Relaxed structures: P4/nmm BiOF(001) on Pbca PdSe2(001)

5 cells of BiOF(001) on 2 of PdSe2(001), with [2-10] along [110]; the film is strained by +0.1% and −2.0% in the plane and +1.4% along its normal. The learned potential PET-MAD placed the film on the substrate, for up to three pairs of terminations. DFT then relaxed up to 6 Å on each side of the interface, with the rest of the substrate held and the rest of the film rigid, and the same atoms of each slab alone.

The interface (30 Bi, 30 F, 30 O, 24 Pd and 48 Se atoms), relaxed in r2SCAN+rVV10:
162
Lattice="5.7768 5.9009 0 -5.7768 5.9009 0 0 0 53.76" pbc="T T F"
Se -0.633 5.23 6.932
Se -2.249 8.18 6.931
Se 3.528 8.18 6.931
Se -0.633 11.131 6.932
Pd -0.022 2.988 7.721
Pd -2.861 5.936 7.716
Pd 2.916 5.936 7.716
Pd -0.022 8.889 7.721
Se 0.643 0.716 8.375
Se -3.524 3.667 8.376
Se 2.252 3.667 8.376
Se 0.643 6.617 8.375
Se -0.642 3.641 10.743
Se -2.246 6.592 10.742
Se 3.531 6.592 10.742
Se -0.642 9.542 10.743
Pd 0 0 11.447
Pd -2.888 2.95 11.447
Pd 2.888 2.95 11.447
Pd 0 5.901 11.447
Se 0.646 2.25 12.169
Se -3.534 5.2 12.169
Se 2.242 5.2 12.169
Se 0.646 8.151 12.169
Se -0.646 5.2 14.598
Se -2.242 8.151 14.598
Se 3.534 8.151 14.598
Se -0.646 11.101 14.598
Pd 0 2.95 15.319
Pd -2.888 5.901 15.319
Pd 2.888 5.901 15.319
Pd 0 8.851 15.319
Se 0.646 0.701 16.041
Se -3.534 3.651 16.041
Se 2.242 3.651 16.041
Se 0.646 6.601 16.041
Se -0.646 3.651 18.47
Se -2.242 6.601 18.47
Se 3.534 6.601 18.47
Se -0.646 9.552 18.47
Pd 0 0 19.192
Pd -2.888 2.95 19.192
Pd 2.888 2.95 19.192
Pd 0 5.901 19.192
Se 0.646 2.25 19.914
Se -3.534 5.2 19.914
Se 2.242 5.2 19.914
Se 0.646 8.151 19.914
Se -0.646 5.2 22.343
Se -2.242 8.151 22.343
Se 3.534 8.151 22.343
Se -0.646 11.101 22.343
Pd 0 2.95 23.064
Pd -2.888 5.901 23.064
Pd 2.888 5.901 23.064
Pd 0 8.851 23.064
Se 0.645 0.699 23.779
Se -3.534 3.65 23.778
Se 2.243 3.649 23.779
Se 0.644 6.599 23.778
Se 3.512 6.615 26.147
Se -0.641 3.69 26.191
Se -2.225 6.628 26.209
Se -0.661 9.545 26.182
Pd -0.004 0.011 26.783
Pd -2.899 2.978 26.821
Pd 2.865 2.966 26.883
Pd 0.019 5.928 26.914
Se 0.631 2.23 27.577
Se -3.581 5.208 27.561
Se 2.259 5.214 27.625
Se 0.678 8.175 27.614
F 0.006 0.24 30.07
F 1.246 4.058 30.12
F -1.867 5.019 30.086
F 2.602 7.566 30.078
F -1.143 8.847 30.097
Bi -1.037 2.77 30.855
Bi 3.688 5.14 30.857
Bi 0.172 6.196 30.878
Bi -3.275 7.533 30.914
Bi 1.284 9.823 30.9
O -3.87 5.715 32.137
O 0.756 2.171 32.184
O 3.049 3.35 32.195
O -2.725 3.363 32.192
O -0.408 4.526 32.216
O 1.892 5.718 32.225
O -1.566 6.893 32.171
O 4.217 6.904 32.204
O 0.737 8.081 32.168
O -0.409 10.435 32.219
Bi 0.168 0.416 33.492
Bi 1.327 3.941 33.496
Bi -2.164 5.128 33.496
Bi 2.478 7.476 33.484
Bi -0.974 8.651 33.499
F -3.274 7.44 34.34
F 1.33 9.869 34.345
F -0.972 2.754 34.356
F 3.646 5.141 34.357
F 0.12 6.356 34.353
F 0.17 0.403 36.264
F 1.325 3.944 36.264
F -2.141 5.124 36.264
F 2.481 7.484 36.264
F -0.985 8.664 36.264
Bi -0.995 2.767 37.118
Bi 3.627 5.127 37.118
Bi 0.161 6.307 37.118
Bi -3.305 7.487 37.118
Bi 1.316 9.848 37.118
O 0.741 2.175 38.442
O -2.725 3.356 38.442
O 3.053 3.355 38.423
O -0.413 4.535 38.423
O -3.88 5.715 38.423
O 1.897 5.716 38.442
O -1.569 6.896 38.442
O 4.208 6.895 38.423
O 0.742 8.076 38.423
O -0.414 10.437 38.442
Bi 0.163 0.404 39.746
Bi 1.318 3.945 39.746
Bi -2.148 5.125 39.746
Bi 2.474 7.486 39.746
Bi -0.992 8.666 39.746
F -0.991 2.768 40.597
F 3.63 5.129 40.597
F 0.164 6.309 40.597
F -3.302 7.489 40.597
F 1.319 9.85 40.597
F 0.18 0.418 42.51
F 1.335 3.959 42.51
F -2.131 5.139 42.51
F 2.49 7.5 42.51
F -0.976 8.68 42.51
Bi -1.03 2.764 43.381
Bi 3.592 5.124 43.381
Bi 0.126 6.304 43.381
Bi -3.34 7.484 43.381
Bi 1.281 9.845 43.381
O 0.722 2.176 44.697
O -2.744 3.357 44.697
O 3.034 3.363 44.67
O -0.433 4.543 44.67
O -3.899 5.723 44.67
O 1.877 5.717 44.697
O -1.589 6.897 44.697
O 4.189 6.904 44.67
O 0.723 8.084 44.67
O -0.434 10.438 44.697
Bi 0.075 0.34 46.001
Bi 1.231 3.88 46.001
Bi -2.235 5.06 46.001
Bi 2.386 7.421 46.001
Bi -1.08 8.601 46.001
F -0.885 2.922 46.818
F 3.737 5.283 46.818
F 0.271 6.463 46.818
F -3.196 7.643 46.818
F 1.426 10.004 46.818

The strained slab of P4/nmm BiOF(001) alone (30 Bi, 30 F and 30 O atoms), relaxed in r2SCAN+rVV10:
90
Lattice="5.7768 5.9009 0 -5.7768 5.9009 0 0 0 30.24" pbc="T T F"
F 0.212 0.551 6.761
F 1.37 4.094 6.762
F -2.098 5.274 6.759
F 2.524 7.631 6.763
F -0.944 8.811 6.763
Bi -1.022 2.646 7.562
Bi 3.6 5.005 7.563
Bi 0.132 6.185 7.564
Bi -3.335 7.365 7.561
Bi 1.288 9.725 7.562
O 0.738 2.141 8.883
O -2.727 3.322 8.884
O 3.046 3.314 8.856
O -0.422 4.495 8.86
O -3.887 5.676 8.857
O 1.894 5.68 8.883
O -1.575 6.862 8.885
O 4.202 6.855 8.855
O 0.735 8.037 8.858
O -0.416 10.403 8.885
Bi 0.149 0.34 10.177
Bi 1.305 3.878 10.176
Bi -2.163 5.06 10.176
Bi 2.461 7.419 10.175
Bi -1.006 8.6 10.176
F -0.975 2.795 11.031
F 3.647 5.149 11.029
F 0.179 6.329 11.028
F -3.283 7.511 11.032
F 1.335 9.873 11.034
F 0.175 0.387 12.956
F 1.33 3.927 12.956
F -2.136 5.107 12.956
F 2.486 7.468 12.956
F -0.98 8.648 12.956
Bi -0.99 2.75 13.81
Bi 3.632 5.111 13.81
Bi 0.166 6.291 13.81
Bi -3.3 7.471 13.81
Bi 1.321 9.831 13.81
O 0.746 2.159 15.133
O -2.72 3.339 15.133
O 3.057 3.339 15.115
O -0.409 4.519 15.115
O -3.875 5.699 15.115
O 1.902 5.7 15.133
O -1.564 6.88 15.133
O 4.213 6.879 15.115
O 0.747 8.059 15.115
O -0.409 10.421 15.133
Bi 0.168 0.388 16.438
Bi 1.323 3.929 16.438
Bi -2.143 5.109 16.438
Bi 2.479 7.469 16.438
Bi -0.987 8.649 16.438
F -0.986 2.752 17.289
F 3.635 5.112 17.289
F 0.169 6.293 17.289
F -3.297 7.473 17.289
F 1.324 9.833 17.289
F 0.184 0.402 19.201
F 1.34 3.943 19.201
F -2.126 5.123 19.201
F 2.495 7.483 19.201
F -0.971 8.664 19.201
Bi -1.025 2.747 20.073
Bi 3.597 5.108 20.073
Bi 0.131 6.288 20.073
Bi -3.335 7.468 20.073
Bi 1.286 9.829 20.073
O 0.727 2.16 21.389
O -2.74 3.34 21.389
O 3.038 3.347 21.361
O -0.428 4.527 21.361
O -3.894 5.707 21.361
O 1.882 5.701 21.389
O -1.584 6.881 21.389
O 4.194 6.887 21.361
O 0.728 8.068 21.361
O -0.429 10.421 21.389
Bi 0.08 0.323 22.693
Bi 1.236 3.864 22.693
Bi -2.23 5.044 22.693
Bi 2.391 7.404 22.693
Bi -1.075 8.585 22.693
F -0.88 2.906 23.51
F 3.741 5.267 23.51
F 0.275 6.447 23.51
F -3.191 7.627 23.51
F 1.431 9.987 23.51
